Relaxed surfaces of Sm2Ti2O7 (Fd-3m)

Miller indices refer to the conventional cell with roughly a = 10.2 Å. A slab's termination, or an adsorbate's site, needn't be the most stable one. Unless it was free, the lattice is the bulk crystal's, which may come from another functional.

A (100) slab (28 O, 8 Sm and 8 Ti atoms), relaxed in r2SCAN+rVV10:
44
Lattice="7.2216 0 0 0 7.2216 0 0 0 25.6729" pbc="T T F"
Ti 3.686 0 8.137
Sm 0.478 3.611 8.119
O 5.354 0 8.557
O 5.67 3.611 8.76
O 3.171 1.445 8.953
O 0.395 1.588 9.014
O 0.395 5.633 9.014
O 3.171 5.776 8.953
O 1.794 3.611 9.844
Sm 5.424 1.866 10.19
Sm 5.424 5.355 10.19
Ti 1.614 1.78 10.388
Ti 1.614 5.442 10.388
O 1.764 0 11.165
O 5.404 0 11.472
O 3.28 2.134 11.522
O 3.28 5.087 11.522
O 0.263 2.124 11.614
O 0.263 5.097 11.614
O 5.39 3.611 12.031
Ti 3.611 3.611 12.653
Sm 3.563 0 12.787
Sm 7.173 0 12.886
Ti 0.001 3.611 13.019
O 1.779 3.611 13.642
O 3.874 2.124 14.059
O 3.874 5.097 14.059
O 1.794 0 14.201
O 6.891 2.134 14.151
O 6.891 5.087 14.151
O 5.375 0 14.508
Ti 5.225 1.78 15.285
Ti 5.225 5.442 15.285
Sm 1.813 1.866 15.483
Sm 1.813 5.355 15.483
O 5.404 3.611 15.828
O 6.781 1.445 16.72
O 4.006 1.588 16.659
O 4.006 5.633 16.659
O 6.781 5.776 16.72
O 2.059 3.611 16.912
O 1.744 0 17.116
Ti 0.076 0 17.536
Sm 4.089 3.611 17.554

A (100) slab (42 O, 12 Sm and 12 Ti atoms), relaxed in r2SCAN+rVV10 with the first 28 atoms held:
66
Lattice="7.2216 0 0 0 7.2216 0 0 0 30.7793" pbc="T T F"
O 5.416 3.611 12.056
Sm 0 0 12.836
Sm 3.611 0 12.836
Ti 0 3.611 12.836
Ti 3.611 3.611 12.836
O 1.805 3.611 13.617
O 1.805 0 14.113
O 3.961 2.156 14.113
O 6.871 2.156 14.113
O 3.961 5.066 14.113
O 6.871 5.066 14.113
O 5.416 0 14.609
Sm 1.805 1.805 15.39
Ti 5.416 1.805 15.39
Sm 1.805 5.416 15.39
Ti 5.416 5.416 15.39
O 5.416 3.611 16.17
O 3.961 1.455 16.666
O 6.871 1.455 16.666
O 1.805 3.611 16.666
O 3.961 5.767 16.666
O 6.871 5.767 16.666
O 1.805 0 17.162
Ti 0 0 17.943
Ti 3.611 0 17.943
Sm 0 3.611 17.943
Sm 3.611 3.611 17.943
O 5.416 0 18.724
Ti 3.754 0 8.142
Sm 0.511 3.611 8.141
O 5.413 0 8.558
O 5.706 3.611 8.794
O 3.244 1.443 8.974
O 0.477 1.589 9.017
O 0.477 5.632 9.017
O 3.244 5.778 8.974
O 1.865 3.611 9.854
Sm 5.414 1.88 10.229
Sm 5.414 5.341 10.229
Ti 1.713 1.777 10.381
Ti 1.713 5.445 10.381
O 1.801 0 11.169
O 5.433 0 11.475
O 0.302 2.123 11.595
O 3.318 2.12 11.569
O 0.302 5.098 11.595
O 3.318 5.102 11.569
O 0.302 1.488 19.184
O 3.318 1.491 19.21
O 0.302 5.734 19.184
O 3.318 5.731 19.21
O 5.433 3.611 19.304
O 1.801 3.611 19.61
Ti 1.713 1.834 20.398
Ti 1.713 5.387 20.398
Sm 5.414 1.73 20.55
Sm 5.414 5.491 20.55
O 1.865 0 20.925
O 0.477 2.022 21.763
O 3.244 2.168 21.806
O 3.244 5.054 21.806
O 0.477 5.2 21.763
O 5.706 0 21.985
O 5.413 3.611 22.221
Sm 0.511 0 22.638
Ti 3.754 3.611 22.638
